Relaxed structures: Fm-3m Ir(111) on Fddd TiSi2(010)

3 cells of Ir(111) on 1 of TiSi2(010), with [11-2] along [100]; the film is strained by +4.7% and +1.8% in the plane and −1.4% along its normal. The learned potential PET-MAD placed the film on the substrate, for up to three pairs of terminations. DFT then relaxed up to 6 Å on each side of the interface, with the rest of the substrate held and the rest of the film rigid, and the same atoms of each slab alone.

The interface (Ir18Si12Ti6), relaxed in r2SCAN+rVV10:
36
Lattice="4.7772 0 0 2.3886 4.2541 0 0 0 38.4" pbc="T T F"
Si 3.573 2.115 7.351
Ti 2.394 4.252 7.885
Si 5.971 2.13 8.627
Si 2.391 0 9.031
Ti 3.581 2.128 9.959
Si 4.777 0.001 10.642
Si 5.968 2.126 11.199
Ti 2.389 0.001 11.932
Si 3.583 2.127 12.656
Si 0 0 13.278
Ti 5.971 2.129 14.032
Si 2.386 0.002 14.707
Si 3.578 2.131 15.299
Ti 4.773 0.006 16.055
Si 5.971 2.141 16.733
Si 2.34 0.032 17.435
Ti 3.607 2.133 18.061
Si 6.998 4.165 18.599
Ir 4.827 4.192 19.972
Ir 4.889 1.446 20.315
Ir 2.472 2.688 20.347
Ir 1.686 1.301 22.465
Ir 4.05 2.825 22.464
Ir 6.441 4.245 22.462
Ir 3.286 1.398 24.629
Ir 5.677 2.769 24.607
Ir 3.26 4.202 24.64
Ir 4.882 1.366 26.808
Ir 2.494 2.784 26.808
Ir 4.882 4.202 26.808
Ir 1.71 1.366 28.983
Ir 4.099 2.784 28.983
Ir 6.487 4.202 28.983
Ir 3.314 1.364 31.096
Ir 5.703 2.782 31.096
Ir 3.314 4.2 31.096

The strained slab of Fm-3m Ir(111) alone (Ir18), relaxed in r2SCAN+rVV10:
18
Lattice="4.7772 0 0 2.3886 4.2541 0 0 0 24" pbc="T T F"
Ir 4.836 1.396 6.639
Ir 2.447 2.814 6.639
Ir 4.836 4.232 6.639
Ir 1.67 1.39 8.754
Ir 4.059 2.808 8.754
Ir 6.447 4.226 8.754
Ir 3.281 1.382 10.918
Ir 5.669 2.8 10.918
Ir 3.281 4.218 10.918
Ir 4.873 1.382 13.104
Ir 2.485 2.8 13.104
Ir 4.873 4.218 13.104
Ir 1.701 1.382 15.279
Ir 4.09 2.8 15.279
Ir 6.479 4.218 15.279
Ir 3.306 1.38 17.392
Ir 5.694 2.798 17.392
Ir 3.306 4.216 17.392
